Relaxed point defects in AuMo6Se8 (R-3)

Each is one defect in a periodic cell, named by the atoms that it adds and removes. Nearby atoms may have rearranged, and its site needn't be the most stable one. Unless it was free, the lattice is the bulk crystal's, which may come from another functional.

One Se vacancy (Au4Mo24Se31), relaxed in r2SCAN:
59
Lattice="0 0 -11.0924 -9.9425 5.7403 -3.6975 0 11.4806 3.6975" pbc="T T T"
Se -6.248 5.586 -11.918
Mo -4.099 4.158 -11.815
Mo -9.258 10.073 -11.812
Mo -9.06 12.754 -11.823
Au -4.951 8.617 -11.075
Mo -8.401 5.616 -10.31
Se -8.232 8.17 -10.25
Se -2.986 6.007 -10.208
Se -7.996 14.661 -10.201
Se -4.973 2.875 -9.81
Au 0 0 -8.918
Se -4.966 8.621 -8.644
Se -1.714 3.276 -8.221
Se -6.953 5.469 -8.236
Se -1.256 8.451 -8.248
Se -6.708 11.898 -8.247
Mo -1.552 5.852 -8.118
Mo -9.071 7.004 -8.102
Mo -4.31 12.95 -8.125
Mo -6.532 14.462 -8.115
Au -4.987 2.885 -7.378
Mo -0.663 1.397 -6.613
Mo -5.84 7.334 -6.642
Mo -3.414 8.498 -6.63
Mo -5.619 10.032 -6.638
Se -8.694 14.525 -6.553
Se -3.709 5.891 -6.511
Se -7.935 8.885 -6.532
Se -3.191 11.075 -6.503
Se -0.003 5.736 -6.112
Se -9.936 11.47 -4.947
Se -6.691 6.167 -4.55
Se -1.26 2.725 -4.538
Se -1.98 8.358 -4.524
Se -6.227 11.341 -4.549
Mo -4.292 7.211 -4.42
Mo -6.515 8.738 -4.428
Mo -4.095 9.907 -4.417
Mo -9.284 15.835 -4.405
Au -0.005 5.719 -3.681
Mo -3.431 2.757 -2.944
Mo -5.652 4.275 -2.933
Mo -0.878 10.208 -2.915
Mo -8.387 11.331 -2.941
Se -2.959 11.747 -2.856
Se -3.247 5.323 -2.814
Se -8.699 8.706 -2.806
Se -8.222 13.91 -2.834
Se 0 0 -2.371
Se -4.966 8.61 -2.415
Se -4.984 14.35 -1.249
Se -1.995 2.602 -0.853
Se -6.95 11.203 -0.852
Se -1.73 9.027 -0.841
Mo -1.53 11.603 -0.708
Mo -0.876 4.448 0.765
Mo -0.672 7.131 0.753
Mo -5.878 13.079 0.757
Se -3.727 11.646 0.863
